Relaxed structures: amorphous SiO2/HfO2 with an oxide layer of 75% Nd and 25% Ge

Each slab has the added oxide between SiO2 below and HfO2 above. Learned potentials melted, quenched and relaxed it. DFT then relaxed only its middle, for up to 12 steps.

A slab (Ge2Hf24Nd6O109Si24), relaxed in r2SCAN:
165
Lattice="10.5 0 0 0 10.5 0 0 0 29" pbc="T T F"
O 1.223 1.496 5.116
O 0.797 4.043 5.109
O 8.543 4.627 5.085
O 10.306 6.548 5.107
O 5.775 4.204 5.346
O 3.434 2.932 5.401
O 0.224 9.252 5.445
Si 10.056 5 5.59
Si 1.808 2.898 5.725
Si 1.114 0.074 5.898
Si 7.151 4.893 5.909
O 6.842 6.506 5.941
O 2.092 7.518 5.937
Si 0.482 7.724 5.989
O 2.669 10.062 5.951
O 4.549 8.046 6.247
Si 4.738 3.371 6.303
Si 3.081 8.616 6.585
Si 5.918 7.465 6.878
O 5.706 2.26 7.074
O 10.038 4.964 7.221
O 0.391 0.531 7.266
O 1.788 3.089 7.363
O 7.397 4.171 7.356
O 6.677 8.809 7.36
O 8.363 1.619 7.451
O 4.088 4.281 7.5
O 0.072 7.45 7.565
Si 7.131 2.637 7.841
Si 9.507 0.617 8.073
Si 2.647 4.184 8.235
O 1.87 5.605 8.225
Si 0.286 5.98 8.245
O 5.611 6.534 8.171
O 2.691 8.867 8.15
O 8.942 9.605 8.178
Si 7.537 9.067 8.706
O 6.899 2.704 9.442
O 9.795 1.141 9.544
Si 6.508 6.402 9.521
O 7.49 7.702 9.582
O 7.57 5.205 9.717
O 10.293 5.959 9.742
Si 3.118 9.2 9.651
O 2.737 3.742 9.793
O 6.968 10.183 9.778
O 2.829 0.288 9.994
O 4.71 9.021 9.955
Si 7.547 3.79 10.475
O 5.391 6.212 10.684
O 2.383 8.304 10.798
Si 5.796 9.855 10.838
Si 9.831 1.804 11.011
O 8.903 3.16 11.011
O 0.834 2.388 11.101
Si 2.08 3.369 11.229
O 5.061 0.742 11.376
Si 3.398 0.804 11.421
O 6.524 4.062 11.734
Nd 0.17 6.296 11.85
O 3.199 2.328 11.889
Si 5.582 5.414 12.084
O 9.471 0.767 12.151
O 1.714 4.601 12.205
O 6.232 9.124 12.205
Si 2.521 8.656 12.428
O 2.895 10.255 12.548
O 8.764 5.479 12.64
O 4.376 4.673 12.778
O 1.06 8.301 12.974
O 6.267 6.491 13.087
O 3.778 7.845 13.104
Nd 5.534 2.543 13.32
Ge 5.563 8.056 13.45
Nd 9.833 9.91 13.96
O 8.366 7.948 14.053
Ge 8.631 6.218 14.177
Nd 2.653 4.808 14.46
O 10.384 6 14.665
O 7.131 2.831 14.762
O 4 2.973 14.781
O 0.605 0.806 15.03
O 5.686 8.519 15.095
O 5.179 5.566 15.557
O 2.058 6.816 15.646
O 8.074 0.153 15.715
O 7.843 5.795 15.712
O 1.768 3.271 15.964
Si 0.459 6.889 15.968
O 10.274 8.347 15.956
Hf 7.426 1.901 16.412
Nd 7.945 8.466 16.416
Si 6.45 5.398 16.504
O 5.321 1.343 16.575
Hf 0.671 1.75 16.633
Nd 4.048 7.396 16.561
Hf 3.735 2.803 16.709
O 9.262 2.482 17.231
O 3.432 4.734 17.251
O 6.552 4.026 17.414
O 0.058 6.15 17.371
O 2.601 1.315 17.489
O 6.38 6.653 17.613
O 3.78 9.345 17.845
O 10.406 0.322 17.986
Hf 5.382 0.102 18.206
O 6.689 9.192 18.234
O 6.799 1.673 18.58
O 3.259 6.92 18.65
O 8.902 8.099 18.823
O 4.135 2.969 19.02
O 0.93 2.596 19.216
Hf 3.246 5.052 19.166
Hf 9.483 2.035 19.277
Hf 10.24 6.419 19.298
Hf 6.422 3.463 19.443
Hf 10.209 9.533 19.384
Hf 2.642 1.634 19.486
Hf 6.807 7.429 19.477
O 1.031 8.006 19.515
Hf 3.197 8.648 19.663
O 4.391 0.317 19.916
O 8.306 3.434 19.892
O 5.16 5.207 19.921
O 8.293 5.962 19.939
O 8.72 0.283 20.013
O 1.362 5.326 19.952
O 1.608 10.439 20.009
O 5.064 8.186 20.065
O 3.131 1.634 21.584
O 6.637 1.634 21.584
O 10.125 1.638 21.589
O 3.141 6.889 21.59
O 6.635 6.887 21.593
O 10.135 6.89 21.598
O 3.135 4.361 21.775
O 6.635 4.359 21.784
O 10.132 4.364 21.787
O 3.131 9.609 21.783
O 6.635 9.606 21.786
O 10.13 9.609 21.79
Hf 1.381 0.226 22.073
Hf 4.884 0.223 22.067
Hf 8.381 0.226 22.074
Hf 1.386 5.48 22.074
Hf 4.885 5.478 22.072
Hf 8.383 5.479 22.08
Hf 3.133 2.891 23.166
Hf 6.632 2.887 23.171
Hf 10.131 2.891 23.174
Hf 3.134 8.14 23.177
Hf 6.633 8.139 23.18
Hf 10.132 8.142 23.183
O 1.381 1.599 23.541
O 4.884 1.595 23.536
O 8.379 1.596 23.547
O 1.391 6.848 23.548
O 4.884 6.845 23.549
O 1.386 4.039 23.596
O 4.88 4.037 23.597
O 8.381 4.038 23.604
O 8.382 6.847 23.555
O 1.382 9.291 23.604
O 4.883 9.289 23.6
O 8.381 9.29 23.608

A slab (Ge2Hf24Nd6O109Si24), relaxed in r2SCAN:
165
Lattice="10.5 0 0 0 10.5 0 0 0 29" pbc="T T F"
O 5.078 5.465 5.119
O 4.267 8.167 5.065
O 4.216 2.88 5.194
O 3.462 0.288 5.308
O 9.48 2.924 5.506
O 1.594 2.156 5.588
O 6.843 3.628 5.558
Si 5.203 6.975 5.745
O 1.657 8.867 5.704
Si 5.261 3.991 5.819
O 6.788 7.422 5.847
Si 3.259 9.254 5.816
O 10.28 0.239 5.941
Si 3.172 1.799 5.865
O 8.656 5.58 6.028
Si 0.085 1.847 6.137
Si 8.335 3.964 6.132
O 9.494 8.159 6.077
Si 0.212 9.227 6.428
Si 8.275 7.118 6.509
O 4.516 6.729 7.184
O 4.916 3.97 7.431
O 3.715 9.208 7.386
O 3.427 1.845 7.476
O 0.013 2.103 7.738
O 8.313 3.641 7.713
O 0.502 9.185 8.046
O 8.092 7.309 8.129
Si 3.869 7.798 8.184
Si 4.4 2.756 8.404
Si 9.313 2.744 8.607
O 2.362 7.375 8.612
O 5.733 1.923 8.799
Si 1.037 8.124 9.129
O 8.39 1.558 9.18
O 10.37 7.028 9.404
O 4.779 7.914 9.527
Si 8.773 7.174 9.589
Si 6.893 1.389 9.727
O 3.611 3.133 9.793
O 9.952 3.557 9.834
O 6.742 10.334 10.032
O 8.121 5.94 10.399
O 1.45 8.959 10.428
O 8.461 8.469 10.513
O 3.828 0.847 11.142
Si 3.079 2.248 11.108
O 1.408 2.319 11.118
Si 4.948 7.736 11.128
O 6.746 2.175 11.156
Si 7.445 9.474 11.233
Si 0.079 3.229 11.29
O 5.732 6.348 11.459
Si 7.269 5.91 11.785
O 3.52 7.954 11.849
O 5.987 8.834 11.791
Si 1.939 8.455 11.881
O 0.367 4.634 11.993
O 9.29 2.543 12.139
O 1.052 7.117 12.169
Si 7.666 2.852 12.314
O 7.318 4.401 12.314
O 7.951 10.367 12.438
O 3.469 2.918 12.607
Nd 5.416 0.581 12.825
O 8.007 6.784 12.933
O 1.626 9.645 12.881
Si 0.857 5.779 13.005
O 7.124 2.218 13.689
O 2.187 5.219 13.766
O 3.39 0.658 14.13
O 0.899 2.349 14.12
Ge 2.661 2.265 14.071
O 10.223 5.915 14.202
Nd 9.455 0.973 14.254
Si 8.702 6.567 14.426
O 4.995 6.315 14.553
O 2.381 7.734 14.566
Ge 3.3 6.284 14.754
Hf 2.119 9.63 14.816
O 6.033 9.953 14.858
O 8.607 7.985 15.177
O 7.813 5.526 15.298
O 0.29 9.964 15.392
O 2.99 2.921 15.65
Nd 6.765 3.465 15.838
Nd 1.074 4.159 15.948
Nd 6.316 7.669 15.878
O 8.799 2.317 15.963
O 3.807 9.497 16.104
Si 5.159 10.487 16.112
O 5.12 1.587 16.288
O 2.874 5.623 16.283
Nd 9.451 9.167 17.33
O 5.722 9.881 17.521
O 5.01 4.034 17.645
O 0.117 0.807 17.707
O 10.37 7.015 17.708
O 10.23 4.001 17.811
O 7.663 7.22 17.82
O 5.004 7.289 17.778
O 7.971 0.455 17.9
Hf 3.734 2.314 17.872
O 7.683 3.911 17.922
O 2.876 0.44 17.997
O 2.366 3.879 17.953
Hf 9.115 2.102 18.148
O 2.541 7.472 18.097
Hf 3.704 5.671 18.233
Hf 9.014 5.655 18.337
Hf 3.791 9.056 18.323
O 5.278 1.965 19.155
O 0.115 9.192 19.295
Hf 6.613 0.223 19.39
Hf 1.246 0.481 19.384
Hf 6.306 3.815 19.427
Hf 1.048 7.41 19.442
Hf 1.064 3.884 19.543
Hf 6.402 7.384 19.461
O 10.458 2.194 19.75
O 5.221 5.588 19.654
O 2.551 2.223 19.83
O 10.404 5.635 19.82
O 5.195 9.086 19.758
O 7.735 2.135 19.866
O 2.48 5.602 19.878
O 7.73 5.631 19.913
O 7.73 9.063 19.887
O 2.511 9.216 19.933
O 1.355 0.387 21.556
O 6.604 0.384 21.557
O 1.355 3.885 21.558
O 6.602 3.886 21.558
O 1.355 7.386 21.555
O 6.605 7.382 21.556
O 3.882 0.386 21.757
O 9.135 0.383 21.756
O 3.882 3.889 21.756
O 9.132 3.88 21.757
O 3.883 7.387 21.755
O 9.133 7.384 21.754
Hf 2.772 2.137 22.041
Hf 8.021 2.132 22.042
Hf 2.771 5.638 22.041
Hf 8.022 5.633 22.041
Hf 2.772 9.135 22.041
Hf 8.023 9.134 22.041
Hf 0.111 0.382 23.144
Hf 5.357 0.385 23.143
Hf 0.108 3.881 23.144
Hf 5.357 3.886 23.145
Hf 0.107 7.382 23.142
Hf 5.36 7.384 23.143
O 1.406 2.133 23.514
O 6.652 2.134 23.513
O 1.406 5.636 23.515
O 6.656 5.637 23.515
O 1.406 9.134 23.514
O 6.655 9.137 23.513
O 4.212 2.138 23.569
O 9.465 2.131 23.569
O 4.215 5.638 23.568
O 9.465 5.632 23.566
O 4.214 9.135 23.568
O 9.465 9.132 23.568

A slab (Ge2Hf24Nd6O109Si24), relaxed in r2SCAN:
165
Lattice="10.5 0 0 0 10.5 0 0 0 29" pbc="T T F"
O 6.141 0.869 5.068
O 5.346 5.989 5.246
O 4.824 8.987 5.189
O 6.362 3.542 5.295
O 8.602 1.873 5.355
O 3.577 0.885 5.688
Si 7.016 2.098 5.695
Si 4.957 0.007 5.796
O 0.947 1.643 5.829
O 10.083 3.88 5.818
O 1.465 5.712 5.922
O 9.335 6.486 5.879
Si 5.143 7.518 5.856
Si 9.977 2.309 6.164
Si 5.979 4.816 6.224
O 6.708 7.78 6.336
Si 10.425 5.354 6.374
Si 2.174 0.802 6.509
O 1.809 9.721 6.481
O 3.753 7.246 6.719
Si 7.979 6.825 6.754
O 7.331 5.355 6.944
Si 2.366 6.455 7.073
O 6.782 2.084 7.308
O 5.356 10.391 7.394
O 5.014 4.557 7.505
O 1.222 7.476 7.618
O 9.706 1.882 7.71
Si 1.21 9.049 7.828
O 10.347 5.186 7.99
O 2.41 1.189 8.105
O 8.545 7.534 8.074
O 10.334 9.829 8.103
Si 6.513 0.741 8.165
O 2.702 5.34 8.2
O 7.905 10.429 8.183
Si 9.359 0.531 8.544
Si 4.13 4.897 8.821
O 6.216 8.134 9.21
O 2.015 9.267 9.193
Si 2.603 2.283 9.337
O 3.862 3.366 9.436
O 1.327 3.271 9.476
Si 0.257 4.616 9.503
Si 7.757 7.657 9.461
O 6.234 0.999 9.748
O 4.54 6.183 9.688
O 9.724 1.014 10.06
O 9.472 3.756 10.075
Si 5.019 7.672 10.21
O 7.594 6.28 10.327
O 8.534 8.71 10.399
O 4.162 9.02 10.374
O 2.812 1.038 10.489
O 0.604 5.819 10.515
Si 2.758 9.832 10.475
Si 9.479 2.391 10.922
Si 6.726 1.187 11.307
O 8.009 2.154 11.502
O 5.503 7.262 11.702
Si 6.875 6.368 11.801
O 2.05 9.408 11.849
O 5.594 2.12 11.977
Si 8.245 8.994 12.005
O 7.098 10.212 12.009
O 0.044 2.518 12.178
O 6.589 4.852 12.25
Nd 0.55 7.46 12.223
O 7.799 7.472 12.626
O 9.696 9.197 12.59
Si 5.62 3.58 12.789
Nd 2.007 1.12 13.036
O 4.079 3.994 12.984
Ge 0.013 3.37 13.817
O 0 5.178 13.761
O 3.713 1.078 14.288
O 6.21 3.261 14.253
O 1.607 3.003 14.363
O 0.465 0.223 14.675
O 9.19 2.731 14.731
O 0.863 7.788 14.745
Nd 3.943 3.358 15.224
Nd 4.828 9.918 15.377
O 8.459 9.329 15.478
Hf 0.519 5.9 15.618
Ge 0.956 9.341 15.573
Nd 7.624 4.146 15.777
O 8.702 6.573 15.824
O 6.192 7.855 15.894
Si 7.832 7.988 16.038
O 5.917 1.194 16.054
O 2.589 9.783 16.113
O 5.505 5.063 16.195
O 2.335 5.393 16.176
Nd 9.203 0.85 16.427
O 10.013 4.66 16.8
O 0.297 9.612 17.228
O 7.687 2.565 17.529
O 0.719 1.828 17.603
O 3.74 2.301 17.567
Hf 5.755 6.459 17.557
O 0.623 6.978 17.642
Hf 2.392 0.65 17.745
O 4.01 7.578 17.655
O 7.82 7.754 17.738
O 4.396 10.281 17.736
O 7.618 10.422 17.875
Hf 6.022 1.048 18.006
Hf 2.589 6.128 18.086
Hf 9.216 6.089 18.098
O 7.347 5.183 18.192
O 4.398 5.173 18.6
O 2.014 4.431 19.022
Hf 0.51 3.049 19.196
Hf 0.526 8.655 19.192
O 2.285 9.805 19.205
Hf 3.839 3.38 19.251
Hf 7.813 3.47 19.304
Hf 4.249 8.848 19.293
O 9.56 4.56 19.364
Hf 7.695 9.055 19.369
O 5.825 2.508 19.557
O 5.84 7.455 19.6
O 9.513 9.812 19.611
O 2.305 1.978 19.737
O 2.312 7.316 19.736
O 9.403 7.287 19.733
O 5.886 10.069 19.686
O 9.268 2.098 19.757
O 0.585 3.238 21.384
O 4.079 3.24 21.382
O 7.587 3.237 21.38
O 0.584 8.487 21.378
O 4.079 8.49 21.378
O 7.587 8.488 21.376
O 0.588 0.711 21.573
O 4.087 0.715 21.572
O 7.588 0.713 21.574
O 0.59 5.96 21.574
O 4.087 5.964 21.573
O 7.589 5.962 21.568
Hf 2.337 1.832 21.866
Hf 5.838 1.83 21.864
Hf 9.339 1.829 21.866
Hf 2.337 7.081 21.865
Hf 5.839 7.079 21.86
Hf 9.34 7.079 21.861
Hf 0.588 4.494 22.967
Hf 4.087 4.497 22.965
Hf 7.589 4.496 22.961
Hf 0.587 9.743 22.963
Hf 4.087 9.746 22.963
Hf 7.588 9.742 22.961
O 2.336 3.204 23.338
O 5.837 3.205 23.332
O 9.338 3.202 23.336
O 2.335 8.454 23.334
O 5.838 8.453 23.328
O 9.337 8.451 23.331
O 2.338 0.396 23.392
O 5.837 0.394 23.391
O 9.338 0.392 23.393
O 2.34 5.647 23.395
O 5.84 5.645 23.388
O 9.337 5.645 23.39

A slab (Ge2Hf24Nd6O109Si24), relaxed in r2SCAN:
165
Lattice="10.5 0 0 0 10.5 0 0 0 29" pbc="T T F"
O 1.266 4.502 5.082
O 0.423 7.21 5.191
O 9.204 5.132 5.259
O 2.024 1.841 5.407
O 6.231 4.824 5.447
O 7.524 7.031 5.516
O 1.295 9.807 5.475
Si 0.225 5.643 5.646
O 9.134 9.117 5.63
O 6.347 9.361 5.597
O 3.734 3.728 5.791
Si 2.143 3.384 5.911
Si 7.704 5.474 5.853
Si 0.193 8.676 5.915
O 3.873 10.435 5.999
Si 2.305 0.413 6.141
Si 7.675 8.526 6.077
Si 4.957 4.532 6.475
Si 5.14 9.681 6.672
O 4.251 5.845 7.114
O 0.579 5.734 7.24
O 7.866 5.01 7.402
O 4.654 8.32 7.411
O 1.551 3.405 7.453
O 0.396 8.59 7.507
O 2.048 0.667 7.724
O 5.615 3.677 7.692
O 7.579 8.41 7.703
O 5.914 10.472 7.874
O 7.849 2.363 8.141
Si 7.139 3.821 8.221
Si 4.088 7.032 8.201
Si 1.022 4.642 8.365
O 2.556 7.418 8.552
Si 7.001 9.549 8.697
Si 1.189 8.236 8.855
O 10.374 1.413 8.994
O 8.258 10.465 9.111
Si 1.337 0.712 9.15
Si 8.76 1.491 9.222
O 10.175 4.674 9.322
O 2.173 4.835 9.497
O 4.867 6.601 9.546
O 0.17 7.351 9.736
O 1.259 9.642 9.684
O 7.057 4.294 9.752
O 2.363 1.487 10.105
O 6.326 9.022 10.078
Si 10.193 5.946 10.369
O 8.483 2.067 10.682
O 3.95 10.076 10.723
O 8.661 6.198 10.842
Si 7.506 5.075 11.048
Si 2.117 4.753 11.181
Si 4.771 6.399 11.165
Si 5.238 9.284 11.265
Si 3.103 0.833 11.405
O 0.777 5.692 11.533
O 3.505 5.53 11.576
O 6.207 5.789 11.705
O 1.909 3.372 11.88
O 4.74 7.858 11.851
O 4.295 1.679 12.167
Si 8.341 2.482 12.246
O 8.115 4.143 12.227
O 1.985 0.371 12.453
O 5.839 10.068 12.557
O 6.888 1.984 12.733
Nd 0.552 8.946 12.944
Si 5.565 1.14 13.056
O 9.578 2.024 13.089
Nd 1.18 2.36 13.832
O 1.804 7.381 13.891
O 9.102 8.243 14.125
Nd 7.448 5.777 14.251
O 2.629 4.433 14.448
O 0.136 4.881 14.496
O 5.327 1.088 14.631
O 5.361 5.404 14.633
O 0.824 10.139 14.744
Ge 1.583 5.928 14.897
O 7.98 3.931 15.294
Ge 4.054 4.69 15.508
O 7.658 10.144 15.51
Si 8.49 8.741 15.556
Nd 5.351 9.466 15.587
O 7.219 7.633 15.833
O 0.221 2.459 15.982
O 0.595 6.92 16.056
Hf 9.783 4.238 16.232
O 3.286 8.709 16.205
Hf 1.31 8.895 16.157
O 3.087 5.982 16.302
Nd 7.214 1.859 16.422
O 4.421 3.268 16.43
O 9.484 8.608 16.869
O 8.711 5.907 17.393
O 5.336 0.563 17.473
O 8.886 3.041 17.604
O 0.769 4.871 17.576
O 5.384 5.916 17.645
O 1.312 10.34 17.616
O 5.469 8.426 17.682
O 8.892 0.602 17.785
Hf 0.178 1.655 17.894
Hf 7.059 6.991 17.941
Hf 3.733 7.325 17.871
O 2.074 2.438 18.004
Hf 10.449 6.767 18.096
O 1.742 7.774 18.101
Hf 4.049 2.158 18.166
O 6.03 3.106 18.587
O 7.323 8.537 19.213
Hf 5.404 9.915 19.235
Hf 1.566 4.154 19.331
Hf 5.195 4.798 19.339
O 3.624 8.849 19.329
Hf 8.831 9.868 19.315
O 10.29 8.409 19.448
Hf 1.602 9.402 19.403
O 3.596 3.588 19.526
O 0.042 2.959 19.56
Nd 8.2 3.35 19.641
O 3.636 6.128 19.64
O 3.925 0.823 19.74
O 7.053 5.712 19.697
O 0.161 0.444 19.81
O 0.29 5.787 19.832
O 7.15 0.658 19.853
O 1.887 4.694 21.438
O 5.391 4.686 21.441
O 8.887 4.689 21.438
O 1.882 9.94 21.438
O 5.389 9.937 21.443
O 8.879 9.94 21.441
O 1.888 1.964 21.639
O 5.388 1.961 21.646
O 8.886 1.965 21.642
O 1.886 7.217 21.624
O 5.385 7.211 21.631
O 8.883 7.214 21.628
Hf 7.137 0.847 21.935
Hf 0.135 0.85 21.927
Hf 3.636 0.85 21.934
Hf 0.134 6.099 21.916
Hf 3.633 6.097 21.922
Hf 7.135 6.095 21.922
Hf 1.888 3.436 23.024
Hf 5.389 3.432 23.028
Hf 8.889 3.435 23.026
Hf 1.884 8.681 23.017
Hf 5.386 8.678 23.022
Hf 8.884 8.679 23.02
O 0.137 4.725 23.389
O 3.635 4.724 23.393
O 7.14 4.723 23.396
O 0.136 7.529 23.444
O 3.632 7.528 23.448
O 7.134 7.526 23.448
O 0.131 9.97 23.392
O 3.63 9.968 23.396
O 7.133 9.967 23.401
O 0.139 2.284 23.455
O 3.637 2.284 23.46
O 7.139 2.282 23.462

A slab (Ge2Hf24Nd6O109Si24), relaxed in r2SCAN:
165
Lattice="10.5 0 0 0 10.5 0 0 0 29" pbc="T T F"
O 4.432 2.27 5.082
O 1.666 3.479 5.199
O 6.175 0.134 5.367
O 9.395 3.806 5.426
O 7.003 2.709 5.5
Si 5.783 1.675 5.809
Si 3.135 2.977 5.815
O 8.606 9.774 5.751
O 7.207 5.324 6.042
O 6.801 7.912 6.024
O 0.163 8.031 6.074
Si 0.353 3.848 6.151
Si 7.929 3.869 6.153
Si 7.053 9.508 6.194
O 0.58 0.2 6.308
O 3.737 4.37 6.38
O 2.503 6.864 6.527
Si 10.016 9.482 6.491
O 2.725 1.775 6.821
O 0.433 5.36 6.767
Si 6.63 6.561 6.929
Si 0.928 6.899 6.98
Si 3.577 5.791 7.126
O 5.041 6.431 7.218
Si 1.262 1.297 7.31
O 0.365 2.667 7.297
O 5.627 1.62 7.444
O 8.175 3.65 7.739
O 6.676 9.743 7.767
O 9.646 9.429 8.059
O 7.392 6.573 8.374
Si 6.426 0.661 8.501
O 0.65 7.372 8.535
O 2.892 5.455 8.557
O 1.536 0.612 8.739
O 7.923 1.244 8.764
Si 8.281 2.818 9.11
Si 10.137 8.427 9.247
O 9.727 3.112 9.77
O 4.7 4.319 9.846
O 5.733 0.383 9.927
Si 7.396 7.161 9.856
Si 3.111 4.756 10.012
O 7.12 3.345 10.111
O 1.912 3.608 10.148
O 8.954 7.686 10.076
Si 1.37 0.193 10.259
O 6.37 8.226 10.387
O 0.364 9.375 10.395
Si 6.094 4.448 10.68
Si 0.51 3.008 10.765
O 6.959 5.855 10.794
O 2.77 10.398 10.936
O 0.637 1.391 11.036
O 3.028 5.661 11.324
Si 5.965 0.207 11.537
O 5.645 1.688 12.042
O 2.878 8.085 12.021
O 0.148 3.633 12.2
O 5.627 4.281 12.208
O 7.324 10.091 12.166
Si 3.134 9.64 12.345
O 4.81 9.764 12.318
Nd 6.196 7.754 12.591
Si 2.961 6.594 12.689
Nd 9.596 9.767 12.838
Si 5.72 2.908 13.053
O 9.756 1.462 13.521
O 4.418 6.584 13.473
Si 0.035 2.85 13.643
O 7.222 2.963 13.635
O 1.697 6.272 13.58
O 2.31 10.175 13.59
O 8.236 7.76 13.653
O 4.427 2.798 13.996
O 1.602 2.707 14.149
O 9.712 3.902 14.655
Si 3.066 2.971 14.881
Ge 7.97 3.747 15.028
O 9.938 9.709 14.974
O 7.412 5.423 15.12
Ge 8.211 7.101 15.299
O 3.124 4.471 15.418
Nd 1.262 5.816 15.749
Nd 1.393 0.226 15.8
Nd 4.9 5.864 15.811
Nd 8.347 0.469 15.994
O 6.752 7.779 16.024
O 3.102 1.938 16.099
O 7.177 2.654 16.127
O 9.773 7.083 16.051
O 3.108 7.21 16.216
O 10.169 1.688 16.346
O 1.352 3.924 17.738
O 4.978 4.017 17.723
O 1.381 9.181 17.68
O 8.406 9.271 17.748
O 8.529 3.916 17.937
O 4.886 9.148 17.907
O 4.998 1.47 18.024
O 1.263 6.644 17.997
O 5.008 6.649 17.971
O 1.537 1.352 18.059
O 8.304 1.384 18.09
O 8.334 6.725 18.128
Hf 3.172 7.929 18.139
Hf 3.229 2.629 18.16
Hf 10.203 2.649 18.198
Hf 6.673 2.763 18.248
Hf 10.078 7.888 18.207
Hf 6.645 7.988 18.254
Hf 8.406 0.023 19.539
Hf 4.904 0.056 19.469
Hf 1.405 5.236 19.47
Hf 4.925 5.29 19.483
Hf 8.46 5.264 19.506
Hf 1.415 10.483 19.501
O 3.175 4.138 19.577
O 10.157 9.363 19.633
O 6.664 4.176 19.699
O 3.113 9.411 19.65
O 6.684 9.42 19.698
O 10.227 4.14 19.755
O 3.171 6.679 19.838
O 3.221 1.45 19.914
O 10.168 1.414 19.892
O 10.148 6.691 19.923
O 6.663 1.457 19.96
O 6.589 6.713 19.951
O 1.414 0.286 21.598
O 4.916 0.29 21.598
O 8.422 0.285 21.599
O 1.413 5.536 21.599
O 4.912 5.538 21.597
O 8.422 5.537 21.599
O 1.414 2.814 21.794
O 4.91 2.817 21.791
O 8.411 2.814 21.796
O 1.41 8.064 21.798
O 4.91 8.066 21.794
O 8.408 8.063 21.797
Hf 3.161 1.702 22.081
Hf 6.66 1.704 22.083
Hf 10.162 1.701 22.082
Hf 3.159 6.953 22.083
Hf 6.658 6.953 22.084
Hf 10.159 6.951 22.084
Hf 1.413 4.287 23.183
Hf 4.911 4.288 23.182
Hf 8.414 4.288 23.183
Hf 1.411 9.538 23.184
Hf 4.911 9.539 23.183
Hf 8.411 9.537 23.183
O 3.161 0.333 23.554
O 6.663 0.333 23.553
O 10.163 0.331 23.556
O 3.163 3.142 23.608
O 6.659 3.143 23.607
O 10.163 3.141 23.605
O 3.161 5.584 23.556
O 6.662 5.582 23.553
O 10.164 5.582 23.558
O 3.162 8.393 23.609
O 6.657 8.392 23.611
O 10.158 8.391 23.608
